Relaxed structures from a DFT study of these cases:
- a single Ir adatom on bare AlN(10-10)
- a 2-atom Ir cluster on bare AlN(10-10)
- a 3-atom Ir cluster on bare AlN(10-10)
- a 4-atom Ir cluster on bare AlN(10-10)
- a 5-atom Ir cluster on bare AlN(10-10)
- a 6-atom Ir cluster on bare AlN(10-10)

They can include metastable forms and reference structures, such as a clean host or a free molecule. Learned potentials proposed many of the starting structures, and made any amorphous part.

A slab (Al48Ir5N48, net moment 3 μB), relaxed in PBEsol with the first 48 atoms held:
101
Lattice="10.556 0 0 -4.6852 8.7729 0 0 0 27.4" pbc="T T F"
N 8.3 0.931 2
N 0.482 2.393 2
N 3.22 3.856 2
N 5.958 5.318 2
N -1.861 6.78 2
N 0.877 8.242 2
Al 1.306 0.851 2.201
Al 4.044 2.313 2.201
Al 6.782 3.775 2.201
Al -1.037 5.237 2.201
Al 1.701 6.699 2.201
Al 4.439 8.161 2.201
Al 6.656 0.716 2.763
N 3.024 0.928 2.84
Al -1.162 2.178 2.763
N 5.762 2.39 2.84
Al 1.576 3.64 2.763
N -2.057 3.853 2.84
Al 4.313 5.102 2.763
N 0.681 5.315 2.84
Al -3.505 6.564 2.763
N 3.419 6.777 2.84
Al -0.767 8.026 2.763
N -4.399 8.239 2.84
N 6.92 0.221 4.64
N -0.898 1.683 4.64
N 1.84 3.146 4.64
N 4.577 4.608 4.64
N -3.241 6.07 4.64
N -0.503 7.532 4.64
Al -0.01 0.019 4.68
Al 2.728 1.482 4.68
Al 5.466 2.944 4.68
Al -2.352 4.406 4.68
Al 0.386 5.868 4.68
Al 3.124 7.33 4.68
Al 5.277 0.003 5.512
N 1.644 0.218 5.535
Al 8.015 1.465 5.512
N 4.381 1.681 5.535
Al 0.197 2.927 5.512
N 7.119 3.143 5.535
Al 2.935 4.389 5.512
N -0.699 4.605 5.535
Al 5.672 5.852 5.512
N 2.039 6.067 5.535
Al -2.146 7.314 5.512
N 4.776 7.529 5.535
Al 1.359 0.74 7.345
N 8.285 0.947 7.307
N 0.478 2.413 7.306
Al 6.832 3.663 7.333
Al -0.968 5.137 7.327
N 5.941 5.338 7.324
N -1.871 6.805 7.319
Al 4.499 8.054 7.347
N 0.867 8.27 7.344
Al 4.094 2.196 7.354
N 3.202 3.881 7.353
Al 1.771 6.59 7.353
Al 6.667 0.749 8.229
Al -1.173 2.201 8.175
N 5.748 2.414 8.233
Al 1.54 3.642 8.239
N -2.061 3.876 8.176
Al 4.309 5.14 8.23
N 0.671 5.333 8.228
Al -3.522 6.597 8.203
Al -0.799 8.058 8.214
N -4.41 8.257 8.24
N 2.987 0.955 8.258
N 3.418 6.815 8.264
N -0.878 1.644 9.907
Al -2.329 4.409 9.952
Al 0.447 5.881 10.042
N -3.233 6.074 9.979
N -0.493 7.525 10.026
N 6.972 0.221 10.072
Al 2.746 1.452 10.114
Al 5.405 2.897 10.057
N 1.794 3.103 10.089
N 4.576 4.597 10.067
Al 3.133 7.288 10.116
Al -4.673 8.753 10.059
Al 5.239 0.113 10.684
Al 2.849 4.477 10.704
N 7.111 3.112 10.769
N -0.66 4.588 10.828
N 4.38 1.654 10.909
N 2.043 6.054 10.922
N 1.7 0.132 11.017
Al 8.119 1.486 10.97
Al 0.094 2.84 11.026
Al 5.776 5.735 11.003
Al -2.1 7.207 11.003
N 4.829 7.404 11.014
Ir 7.402 4.029 12.477
Ir -1.255 5.434 12.518
Ir 0.745 0.985 12.577
Ir 4.581 8.623 12.583
Ir 9.14 2.311 13.105

A slab (Al48Ir5N48, net moment 3 μB), relaxed in rev-vdW-DF2 with the first 48 atoms held:
101
Lattice="10.556 0 0 -4.6852 8.7729 0 0 0 27.4" pbc="T T F"
N 8.3 0.931 2
N 0.482 2.393 2
N 3.22 3.856 2
N 5.958 5.318 2
N -1.861 6.78 2
N 0.877 8.242 2
Al 1.306 0.851 2.201
Al 4.044 2.313 2.201
Al 6.782 3.775 2.201
Al -1.037 5.237 2.201
Al 1.701 6.699 2.201
Al 4.439 8.161 2.201
Al 6.656 0.716 2.763
N 3.024 0.928 2.84
Al -1.162 2.178 2.763
N 5.762 2.39 2.84
Al 1.576 3.64 2.763
N -2.057 3.853 2.84
Al 4.313 5.102 2.763
N 0.681 5.315 2.84
Al -3.505 6.564 2.763
N 3.419 6.777 2.84
Al -0.767 8.026 2.763
N -4.399 8.239 2.84
N 6.92 0.221 4.64
N -0.898 1.683 4.64
N 1.84 3.146 4.64
N 4.577 4.608 4.64
N -3.241 6.07 4.64
N -0.503 7.532 4.64
Al -0.01 0.019 4.68
Al 2.728 1.482 4.68
Al 5.466 2.944 4.68
Al -2.352 4.406 4.68
Al 0.386 5.868 4.68
Al 3.124 7.33 4.68
Al 5.277 0.003 5.512
N 1.644 0.218 5.535
Al 8.015 1.465 5.512
N 4.381 1.681 5.535
Al 0.197 2.927 5.512
N 7.119 3.143 5.535
Al 2.935 4.389 5.512
N -0.699 4.605 5.535
Al 5.672 5.852 5.512
N 2.039 6.067 5.535
Al -2.146 7.314 5.512
N 4.776 7.529 5.535
N 8.284 0.946 7.312
N 0.479 2.414 7.311
Al 6.834 3.664 7.34
Al -0.97 5.135 7.336
N 5.941 5.34 7.33
N -1.87 6.805 7.325
N 0.864 8.267 7.348
Al 1.362 0.738 7.354
Al 4.095 2.193 7.363
N 3.206 3.879 7.355
Al 1.769 6.588 7.361
Al 4.501 8.052 7.356
Al 6.662 0.747 8.233
Al -1.173 2.201 8.184
N 5.751 2.417 8.248
Al 1.545 3.645 8.242
N -2.064 3.877 8.197
Al 4.309 5.137 8.236
N 0.668 5.333 8.245
Al -3.521 6.599 8.213
Al -0.799 8.055 8.23
N 2.989 0.953 8.274
N 3.418 6.811 8.274
N -4.411 8.26 8.257
N -0.881 1.661 9.924
Al -2.329 4.398 9.986
N -3.23 6.063 9.992
N -0.499 7.519 10.049
N 6.959 0.218 10.073
Al 2.745 1.442 10.141
Al 5.417 2.891 10.082
N 1.812 3.109 10.086
N 4.584 4.593 10.088
Al 0.438 5.873 10.07
Al 3.133 7.291 10.13
Al -4.667 8.764 10.094
Al 5.237 0.102 10.722
Al 2.855 4.477 10.739
N 7.119 3.107 10.826
N 4.384 1.653 10.936
N -0.669 4.584 10.876
N 2.043 6.055 10.937
N 1.688 0.129 11.029
Al 8.115 1.472 10.974
Al 0.121 2.852 11.014
Al 5.757 5.786 10.961
Al -2.116 7.216 11.034
N 4.83 7.424 11.015
Ir 0.771 1.114 12.609
Ir 7.362 3.95 12.599
Ir -1.307 5.445 12.572
Ir 4.473 8.663 12.599
Ir 9.162 2.28 13.216

A slab (Al48Ir5N48, net moment 3 μB), relaxed in PBEsol with the first 48 atoms held:
101
Lattice="10.556 0 0 -4.6852 8.7729 0 0 0 27.4" pbc="T T F"
N 8.3 0.931 2
N 0.482 2.393 2
N 3.22 3.856 2
N 5.958 5.318 2
N -1.861 6.78 2
N 0.877 8.242 2
Al 1.306 0.851 2.201
Al 4.044 2.313 2.201
Al 6.782 3.775 2.201
Al -1.037 5.237 2.201
Al 1.701 6.699 2.201
Al 4.439 8.161 2.201
Al 6.656 0.716 2.763
N 3.024 0.928 2.84
Al -1.162 2.178 2.763
N 5.762 2.39 2.84
Al 1.576 3.64 2.763
N -2.057 3.853 2.84
Al 4.313 5.102 2.763
N 0.681 5.315 2.84
Al -3.505 6.564 2.763
N 3.419 6.777 2.84
Al -0.767 8.026 2.763
N -4.399 8.239 2.84
N 6.92 0.221 4.64
N -0.898 1.683 4.64
N 1.84 3.146 4.64
N 4.577 4.608 4.64
N -3.241 6.07 4.64
N -0.503 7.532 4.64
Al -0.01 0.019 4.68
Al 2.728 1.482 4.68
Al 5.466 2.944 4.68
Al -2.352 4.406 4.68
Al 0.386 5.868 4.68
Al 3.124 7.33 4.68
Al 5.277 0.003 5.512
N 1.644 0.218 5.535
Al 8.015 1.465 5.512
N 4.381 1.681 5.535
Al 0.197 2.927 5.512
N 7.119 3.143 5.535
Al 2.935 4.389 5.512
N -0.699 4.605 5.535
Al 5.672 5.852 5.512
N 2.039 6.067 5.535
Al -2.146 7.314 5.512
N 4.776 7.529 5.535
N 8.296 0.952 7.303
Al 4.09 2.192 7.334
N 0.455 2.407 7.342
Al 6.856 3.67 7.334
N 3.196 3.871 7.327
N 5.958 5.346 7.327
Al 1.757 6.591 7.348
N -1.857 6.81 7.342
Al 4.498 8.054 7.348
N 0.862 8.257 7.303
Al 1.37 0.732 7.369
Al -0.974 5.118 7.369
Al 6.636 0.753 8.165
Al 9.347 2.193 8.233
N 5.743 2.425 8.157
Al 1.549 3.656 8.204
Al 4.297 5.132 8.16
Al -3.504 6.595 8.204
N 3.414 6.786 8.237
Al -0.754 8.074 8.233
N 3.018 0.964 8.262
N 8.473 3.877 8.261
N 0.681 5.342 8.261
N 6.134 8.254 8.261
N 6.928 0.206 9.886
Al 5.489 2.902 9.96
N 4.586 4.592 9.988
Al 3.113 7.349 10.05
Al 0.028 0.028 10.11
Al 2.786 1.43 10.149
N 9.625 1.66 10.058
N 1.843 3.1 10.054
Al 8.215 4.329 10.149
Al 0.357 5.842 10.111
N -3.205 6.041 10.054
N -0.465 7.546 10.058
Al 0.114 3.014 10.712
Al 2.915 4.418 10.702
Al 5.66 5.884 10.702
Al -2.172 7.431 10.712
N 1.659 0.201 10.913
N 4.444 1.728 10.905
N 7.045 3.117 10.905
N -0.693 4.582 10.913
Al 5.368 0.04 10.981
Al 7.934 1.411 10.98
N 2.064 5.994 10.953
N 4.823 7.467 10.953
Ir 6.006 1.932 12.472
Ir 1.817 7.243 12.566
Ir 3.922 8.368 12.567
Ir 5.624 0.077 14.049
Ir 7.76 1.219 14.049

A slab (Al48Ir5N48, net moment 3 μB), relaxed in rev-vdW-DF2 with the first 48 atoms held:
101
Lattice="10.556 0 0 -4.6852 8.7729 0 0 0 27.4" pbc="T T F"
N 8.3 0.931 2
N 0.482 2.393 2
N 3.22 3.856 2
N 5.958 5.318 2
N -1.861 6.78 2
N 0.877 8.242 2
Al 1.306 0.851 2.201
Al 4.044 2.313 2.201
Al 6.782 3.775 2.201
Al -1.037 5.237 2.201
Al 1.701 6.699 2.201
Al 4.439 8.161 2.201
Al 6.656 0.716 2.763
N 3.024 0.928 2.84
Al -1.162 2.178 2.763
N 5.762 2.39 2.84
Al 1.576 3.64 2.763
N -2.057 3.853 2.84
Al 4.313 5.102 2.763
N 0.681 5.315 2.84
Al -3.505 6.564 2.763
N 3.419 6.777 2.84
Al -0.767 8.026 2.763
N -4.399 8.239 2.84
N 6.92 0.221 4.64
N -0.898 1.683 4.64
N 1.84 3.146 4.64
N 4.577 4.608 4.64
N -3.241 6.07 4.64
N -0.503 7.532 4.64
Al -0.01 0.019 4.68
Al 2.728 1.482 4.68
Al 5.466 2.944 4.68
Al -2.352 4.406 4.68
Al 0.386 5.868 4.68
Al 3.124 7.33 4.68
Al 5.277 0.003 5.512
N 1.644 0.218 5.535
Al 8.015 1.465 5.512
N 4.381 1.681 5.535
Al 0.197 2.927 5.512
N 7.119 3.143 5.535
Al 2.935 4.389 5.512
N -0.699 4.605 5.535
Al 5.672 5.852 5.512
N 2.039 6.067 5.535
Al -2.146 7.314 5.512
N 4.776 7.529 5.535
N 8.296 0.953 7.311
Al 4.092 2.191 7.341
N 0.457 2.408 7.347
Al 6.856 3.668 7.341
N 3.197 3.871 7.333
N 5.957 5.346 7.333
N -1.859 6.809 7.348
N 0.862 8.258 7.311
Al 1.371 0.733 7.374
Al -0.975 5.117 7.374
Al 1.756 6.59 7.352
Al 4.499 8.055 7.352
Al 6.637 0.752 8.183
Al 9.349 2.194 8.245
N 5.743 2.425 8.174
Al 1.55 3.657 8.217
Al 4.298 5.131 8.174
Al -3.505 6.594 8.217
N 3.413 6.787 8.241
Al -0.756 8.072 8.245
N 3.017 0.964 8.274
N 8.473 3.878 8.274
N 0.679 5.341 8.27
N 6.136 8.255 8.27
N 6.93 0.202 9.91
Al 5.489 2.9 9.982
N 4.586 4.591 10.01
Al 0.028 0.026 10.124
N 9.631 1.659 10.075
N 1.846 3.103 10.074
Al 0.36 5.841 10.124
N -3.209 6.041 10.074
Al 3.116 7.344 10.055
N -0.468 7.541 10.076
Al 2.783 1.43 10.168
Al 8.216 4.332 10.168
Al 2.915 4.421 10.738
Al 5.657 5.885 10.738
Al 0.119 3.009 10.75
Al -2.17 7.424 10.75
N 1.659 0.197 10.932
N 4.447 1.716 10.916
N 7.053 3.108 10.916
N -0.69 4.58 10.932
Al 5.367 0.037 11.005
Al 7.936 1.41 11.005
N 2.066 6.004 10.962
N 4.814 7.472 10.962
Ir 6.004 1.935 12.531
Ir 1.807 7.243 12.622
Ir 3.928 8.376 12.622
Ir 5.611 0.076 14.13
Ir 7.767 1.228 14.131

A slab (Al48Ir6N48, net moment 2 μB), relaxed in r2SCAN+rVV10 with the first 48 atoms held:
102
Lattice="10.556 0 0 -4.6852 8.7729 0 0 0 27.4" pbc="T T F"
N 8.3 0.931 2
N 0.482 2.393 2
N 3.22 3.856 2
N 5.958 5.318 2
N -1.861 6.78 2
N 0.877 8.242 2
Al 1.306 0.851 2.201
Al 4.044 2.313 2.201
Al 6.782 3.775 2.201
Al -1.037 5.237 2.201
Al 1.701 6.699 2.201
Al 4.439 8.161 2.201
Al 6.656 0.716 2.763
N 3.024 0.928 2.84
Al -1.162 2.178 2.763
N 5.762 2.39 2.84
Al 1.576 3.64 2.763
N -2.057 3.853 2.84
Al 4.313 5.102 2.763
N 0.681 5.315 2.84
Al -3.505 6.564 2.763
N 3.419 6.777 2.84
Al -0.767 8.026 2.763
N -4.399 8.239 2.84
N 6.92 0.221 4.64
N -0.898 1.683 4.64
N 1.84 3.146 4.64
N 4.577 4.608 4.64
N -3.241 6.07 4.64
N -0.503 7.532 4.64
Al -0.01 0.019 4.68
Al 2.728 1.482 4.68
Al 5.466 2.944 4.68
Al -2.352 4.406 4.68
Al 0.386 5.868 4.68
Al 3.124 7.33 4.68
Al 5.277 0.003 5.512
N 1.644 0.218 5.535
Al 8.015 1.465 5.512
N 4.381 1.681 5.535
Al 0.197 2.927 5.512
N 7.119 3.143 5.535
Al 2.935 4.389 5.512
N -0.699 4.605 5.535
Al 5.672 5.852 5.512
N 2.039 6.067 5.535
Al -2.146 7.314 5.512
N 4.776 7.529 5.535
Al 1.35 0.742 7.316
N 8.289 0.955 7.338
Al 4.11 2.216 7.316
N 0.47 2.42 7.323
Al 6.852 3.667 7.347
N 3.204 3.88 7.323
Al -0.975 5.13 7.345
N 5.944 5.34 7.338
Al 1.756 6.588 7.345
N -1.872 6.794 7.306
Al 4.489 8.043 7.347
N 0.872 8.26 7.306
N 3.012 0.95 8.14
Al 6.628 0.727 8.209
Al -1.166 2.218 8.213
N 5.749 2.41 8.211
Al 1.553 3.682 8.213
N -2.055 3.888 8.246
Al 4.282 5.128 8.213
N 0.666 5.342 8.247
Al -3.499 6.593 8.209
N 3.389 6.795 8.246
Al -0.781 8.053 8.173
N -4.409 8.26 8.211
Al 2.726 1.487 9.891
N -0.498 7.522 9.928
N 6.913 0.178 10.038
N -0.892 1.671 10.036
Al 5.525 2.956 10.028
N 1.838 3.148 9.997
N 4.585 4.595 10.036
N -3.201 6.052 10.038
Al 5.818 8.751 10.028
Al 8.217 4.356 10.1
Al 0.4 5.841 10.073
Al 3.158 7.291 10.1
N 1.672 0.19 10.72
Al 7.948 1.548 10.684
N 4.389 1.641 10.719
Al 5.64 5.953 10.683
N 7.129 3.109 10.871
Al -2.084 7.316 10.925
N 4.799 7.502 10.87
Al 0.556 8.726 10.926
Al 0.252 2.841 11.005
Al 2.976 4.295 11.005
N -0.662 4.507 10.998
N 2.1 5.982 10.998
Ir 1.62 1.058 12.505
Ir 3.695 2.166 12.504
Ir -0.93 5.822 12.549
Ir 1.154 6.935 12.549
Ir 4.783 0.153 13.497
Ir -1.99 7.81 13.496

A slab (Al48Ir6N48, net moment 6 μB), relaxed in r2SCAN+rVV10 with the first 48 atoms held:
102
Lattice="10.556 0 0 -4.6852 8.7729 0 0 0 27.4" pbc="T T F"
N 8.3 0.931 2
N 0.482 2.393 2
N 3.22 3.856 2
N 5.958 5.318 2
N -1.861 6.78 2
N 0.877 8.242 2
Al 1.306 0.851 2.201
Al 4.044 2.313 2.201
Al 6.782 3.775 2.201
Al -1.037 5.237 2.201
Al 1.701 6.699 2.201
Al 4.439 8.161 2.201
Al 6.656 0.716 2.763
N 3.024 0.928 2.84
Al -1.162 2.178 2.763
N 5.762 2.39 2.84
Al 1.576 3.64 2.763
N -2.057 3.853 2.84
Al 4.313 5.102 2.763
N 0.681 5.315 2.84
Al -3.505 6.564 2.763
N 3.419 6.777 2.84
Al -0.767 8.026 2.763
N -4.399 8.239 2.84
N 6.92 0.221 4.64
N -0.898 1.683 4.64
N 1.84 3.146 4.64
N 4.577 4.608 4.64
N -3.241 6.07 4.64
N -0.503 7.532 4.64
Al -0.01 0.019 4.68
Al 2.728 1.482 4.68
Al 5.466 2.944 4.68
Al -2.352 4.406 4.68
Al 0.386 5.868 4.68
Al 3.124 7.33 4.68
Al 5.277 0.003 5.512
N 1.644 0.218 5.535
Al 8.015 1.465 5.512
N 4.381 1.681 5.535
Al 0.197 2.927 5.512
N 7.119 3.143 5.535
Al 2.935 4.389 5.512
N -0.699 4.605 5.535
Al 5.672 5.852 5.512
N 2.039 6.067 5.535
Al -2.146 7.314 5.512
N 4.776 7.529 5.535
N 8.291 0.95 7.299
Al 4.101 2.203 7.34
N 0.468 2.407 7.322
Al 6.845 3.674 7.348
N 3.217 3.879 7.329
N 5.962 5.349 7.343
Al 1.758 6.589 7.343
N -1.875 6.794 7.313
Al 4.502 8.044 7.346
N 0.859 8.257 7.283
Al 1.363 0.725 7.353
Al -0.979 5.123 7.354
Al 6.616 0.758 8.127
N 3.015 0.967 8.217
Al 9.362 2.21 8.18
N 5.737 2.439 8.235
Al 1.562 3.662 8.176
Al 4.317 5.124 8.186
N 0.684 5.325 8.223
Al -3.482 6.595 8.247
N 3.419 6.777 8.242
Al -0.789 8.06 8.175
N 6.138 8.239 8.242
N 8.471 3.883 8.255
N 6.899 0.192 9.846
N -0.499 7.502 9.91
N 9.677 1.641 9.966
N 1.871 3.12 10.02
Al 3.111 7.342 10.049
Al 0.056 0.005 10.084
Al 2.734 1.415 10.076
Al 5.506 2.894 10.092
Al -2.323 4.38 10.148
N 4.604 4.601 10.071
Al 0.337 5.836 10.063
N -3.204 6.076 10.114
Al 7.997 1.394 10.73
Al 0.144 2.987 10.662
Al 2.885 4.467 10.694
Al 5.648 5.97 10.735
Al 0.616 8.704 10.785
N 1.656 0.212 10.866
N 4.393 1.644 10.89
N 7.147 3.084 10.935
N -0.661 4.541 10.868
N 2.03 6.038 10.907
Al -2.071 7.436 10.985
N 4.772 7.539 10.975
Ir 1.652 7.235 12.619
Ir 3.731 8.488 12.571
Ir 7.134 2.062 12.839
Ir 4.827 1.101 12.866
Ir -0.697 7.604 13.106
Ir 6.563 0.21 14.397

A slab (Al48Ir6N48, net moment 4 μB), relaxed in r2SCAN+rVV10 with the first 48 atoms held:
102
Lattice="10.556 0 0 -4.6852 8.7729 0 0 0 27.4" pbc="T T F"
N 8.3 0.931 2
N 0.482 2.393 2
N 3.22 3.856 2
N 5.958 5.318 2
N -1.861 6.78 2
N 0.877 8.242 2
Al 1.306 0.851 2.201
Al 4.044 2.313 2.201
Al 6.782 3.775 2.201
Al -1.037 5.237 2.201
Al 1.701 6.699 2.201
Al 4.439 8.161 2.201
Al 6.656 0.716 2.763
N 3.024 0.928 2.84
Al -1.162 2.178 2.763
N 5.762 2.39 2.84
Al 1.576 3.64 2.763
N -2.057 3.853 2.84
Al 4.313 5.102 2.763
N 0.681 5.315 2.84
Al -3.505 6.564 2.763
N 3.419 6.777 2.84
Al -0.767 8.026 2.763
N -4.399 8.239 2.84
N 6.92 0.221 4.64
N -0.898 1.683 4.64
N 1.84 3.146 4.64
N 4.577 4.608 4.64
N -3.241 6.07 4.64
N -0.503 7.532 4.64
Al -0.01 0.019 4.68
Al 2.728 1.482 4.68
Al 5.466 2.944 4.68
Al -2.352 4.406 4.68
Al 0.386 5.868 4.68
Al 3.124 7.33 4.68
Al 5.277 0.003 5.512
N 1.644 0.218 5.535
Al 8.015 1.465 5.512
N 4.381 1.681 5.535
Al 0.197 2.927 5.512
N 7.119 3.143 5.535
Al 2.935 4.389 5.512
N -0.699 4.605 5.535
Al 5.672 5.852 5.512
N 2.039 6.067 5.535
Al -2.146 7.314 5.512
N 4.776 7.529 5.535
Al 1.365 0.745 7.334
N 8.269 0.938 7.334
N 0.471 2.419 7.328
Al 6.838 3.659 7.343
N 3.23 3.886 7.337
Al -0.976 5.13 7.343
N 5.945 5.333 7.305
N -1.868 6.799 7.286
Al 4.484 8.039 7.346
N 0.868 8.258 7.311
Al 4.115 2.203 7.352
Al 1.767 6.587 7.351
Al -3.526 6.611 8.149
Al 6.614 0.72 8.231
N 2.994 0.972 8.216
Al 9.37 2.192 8.168
Al 1.58 3.665 8.179
N 8.494 3.856 8.223
Al 4.333 5.141 8.232
N 0.682 5.324 8.239
Al -0.801 8.076 8.16
N -4.421 8.28 8.195
N 5.761 2.414 8.25
N 3.403 6.793 8.265
N -3.228 6.068 9.876
N -0.524 7.533 9.896
N 9.66 1.647 10.019
N 1.871 3.122 10.034
Al 8.179 4.411 10.027
Al 0.392 5.898 10.049
Al 5.863 8.711 10.038
N 6.911 0.166 10.065
Al 2.797 1.429 10.089
Al 5.446 2.875 10.111
N 4.63 4.598 10.066
Al 3.2 7.304 10.138
Al 7.963 1.499 10.698
Al 0.17 2.978 10.666
Al 2.939 4.454 10.71
N -0.677 4.554 10.844
Al -2.129 7.263 10.791
N 1.625 0.224 10.869
N 4.403 1.624 10.89
N 7.138 3.084 10.934
N 4.842 7.488 10.909
Al 0.494 8.75 10.948
Al 5.777 5.91 10.954
N 2.079 6.02 10.968
Ir 7.098 4.451 12.527
Ir 0.874 6.842 12.517
Ir -1.318 5.604 12.583
Ir -3.224 8.164 12.742
Ir -0.985 7.809 13.714
Ir -3.151 6.277 14.2

A slab (Al48Ir6N48, net moment 2 μB), relaxed in PBEsol with the first 48 atoms held:
102
Lattice="10.556 0 0 -4.6852 8.7729 0 0 0 27.4" pbc="T T F"
N 8.3 0.931 2
N 0.482 2.393 2
N 3.22 3.856 2
N 5.958 5.318 2
N -1.861 6.78 2
N 0.877 8.242 2
Al 1.306 0.851 2.201
Al 4.044 2.313 2.201
Al 6.782 3.775 2.201
Al -1.037 5.237 2.201
Al 1.701 6.699 2.201
Al 4.439 8.161 2.201
Al 6.656 0.716 2.763
N 3.024 0.928 2.84
Al -1.162 2.178 2.763
N 5.762 2.39 2.84
Al 1.576 3.64 2.763
N -2.057 3.853 2.84
Al 4.313 5.102 2.763
N 0.681 5.315 2.84
Al -3.505 6.564 2.763
N 3.419 6.777 2.84
Al -0.767 8.026 2.763
N -4.399 8.239 2.84
N 6.92 0.221 4.64
N -0.898 1.683 4.64
N 1.84 3.146 4.64
N 4.577 4.608 4.64
N -3.241 6.07 4.64
N -0.503 7.532 4.64
Al -0.01 0.019 4.68
Al 2.728 1.482 4.68
Al 5.466 2.944 4.68
Al -2.352 4.406 4.68
Al 0.386 5.868 4.68
Al 3.124 7.33 4.68
Al 5.277 0.003 5.512
N 1.644 0.218 5.535
Al 8.015 1.465 5.512
N 4.381 1.681 5.535
Al 0.197 2.927 5.512
N 7.119 3.143 5.535
Al 2.935 4.389 5.512
N -0.699 4.605 5.535
Al 5.672 5.852 5.512
N 2.039 6.067 5.535
Al -2.146 7.314 5.512
N 4.776 7.529 5.535
Al 1.349 0.741 7.322
N 8.289 0.956 7.343
Al 4.111 2.217 7.322
N 0.47 2.423 7.328
N 3.202 3.882 7.329
N 5.943 5.341 7.343
N -1.873 6.794 7.31
N 0.872 8.26 7.31
Al 6.854 3.666 7.354
Al -0.972 5.13 7.352
Al 1.755 6.586 7.352
Al 4.489 8.041 7.354
N 3.012 0.95 8.149
Al 6.63 0.724 8.222
Al -1.165 2.217 8.226
N 5.75 2.411 8.223
Al 1.553 3.682 8.226
Al 4.282 5.127 8.226
Al -3.497 6.591 8.221
Al -0.78 8.051 8.18
N -4.41 8.26 8.223
N -2.054 3.89 8.26
N 0.665 5.344 8.267
N 3.386 6.796 8.261
Al 2.724 1.49 9.903
N -0.495 7.517 9.938
Al 5.53 2.961 10.043
N 1.835 3.153 10.016
Al 5.812 8.749 10.043
N 6.911 0.172 10.053
N -0.892 1.674 10.051
Al 8.222 4.351 10.118
N 4.582 4.597 10.051
Al 0.402 5.836 10.102
N -3.194 6.05 10.051
Al 3.159 7.285 10.119
N 1.669 0.19 10.732
Al 7.946 1.546 10.701
N 4.391 1.644 10.731
Al 5.645 5.954 10.701
N 7.129 3.113 10.902
Al -2.078 7.314 10.944
N 4.796 7.504 10.902
Al 0.554 8.72 10.943
Al 0.26 2.822 11.043
Al 2.986 4.278 11.041
N -0.662 4.497 11.048
N 2.108 5.976 11.047
Ir 1.628 1.031 12.512
Ir 3.708 2.143 12.511
Ir -0.917 5.803 12.573
Ir 1.163 6.915 12.572
Ir 4.789 0.137 13.475
Ir -1.993 7.789 13.478

A slab (Al48Ir6N48, net moment 2 μB), relaxed in rev-vdW-DF2 with the first 48 atoms held:
102
Lattice="10.556 0 0 -4.6852 8.7729 0 0 0 27.4" pbc="T T F"
N 8.3 0.931 2
N 0.482 2.393 2
N 3.22 3.856 2
N 5.958 5.318 2
N -1.861 6.78 2
N 0.877 8.242 2
Al 1.306 0.851 2.201
Al 4.044 2.313 2.201
Al 6.782 3.775 2.201
Al -1.037 5.237 2.201
Al 1.701 6.699 2.201
Al 4.439 8.161 2.201
Al 6.656 0.716 2.763
N 3.024 0.928 2.84
Al -1.162 2.178 2.763
N 5.762 2.39 2.84
Al 1.576 3.64 2.763
N -2.057 3.853 2.84
Al 4.313 5.102 2.763
N 0.681 5.315 2.84
Al -3.505 6.564 2.763
N 3.419 6.777 2.84
Al -0.767 8.026 2.763
N -4.399 8.239 2.84
N 6.92 0.221 4.64
N -0.898 1.683 4.64
N 1.84 3.146 4.64
N 4.577 4.608 4.64
N -3.241 6.07 4.64
N -0.503 7.532 4.64
Al -0.01 0.019 4.68
Al 2.728 1.482 4.68
Al 5.466 2.944 4.68
Al -2.352 4.406 4.68
Al 0.386 5.868 4.68
Al 3.124 7.33 4.68
Al 5.277 0.003 5.512
N 1.644 0.218 5.535
Al 8.015 1.465 5.512
N 4.381 1.681 5.535
Al 0.197 2.927 5.512
N 7.119 3.143 5.535
Al 2.935 4.389 5.512
N -0.699 4.605 5.535
Al 5.672 5.852 5.512
N 2.039 6.067 5.535
Al -2.146 7.314 5.512
N 4.776 7.529 5.535
Al 1.35 0.74 7.329
N 8.288 0.956 7.348
Al 4.111 2.215 7.329
N 0.469 2.421 7.333
N 3.204 3.882 7.333
N 5.943 5.342 7.348
N -1.873 6.796 7.317
N 0.871 8.261 7.317
Al 6.853 3.666 7.359
Al -0.974 5.128 7.357
Al 1.757 6.587 7.357
Al 4.49 8.041 7.36
Al 6.63 0.725 8.234
N 3.012 0.95 8.166
Al -1.166 2.216 8.237
N 5.748 2.412 8.237
Al 1.554 3.679 8.237
Al 4.283 5.127 8.237
Al -3.498 6.591 8.234
Al -0.779 8.049 8.199
N -4.409 8.262 8.237
N -2.056 3.89 8.271
N 0.666 5.343 8.271
N 3.388 6.798 8.271
Al 2.726 1.486 9.927
N 1.837 3.151 10.031
N -0.495 7.517 9.965
N 6.909 0.176 10.071
N -0.891 1.672 10.066
Al 5.526 2.956 10.063
Al 8.22 4.353 10.134
N 4.583 4.596 10.065
Al 0.404 5.836 10.107
N -3.198 6.052 10.07
Al 3.158 7.288 10.134
Al 5.819 8.749 10.064
Al 7.95 1.543 10.737
Al 5.643 5.949 10.737
N 1.673 0.191 10.773
N 4.388 1.643 10.771
N 7.129 3.112 10.921
N 4.796 7.505 10.922
N -0.662 4.509 11.048
N 2.098 5.983 11.05
Al -2.079 7.309 10.976
Al 0.556 8.719 10.978
Al 0.253 2.833 11.058
Al 2.982 4.29 11.058
Ir 1.61 1.06 12.565
Ir 3.703 2.18 12.564
Ir -0.923 5.803 12.624
Ir 1.172 6.925 12.624
Ir 4.793 0.153 13.547
Ir -2.003 7.796 13.547
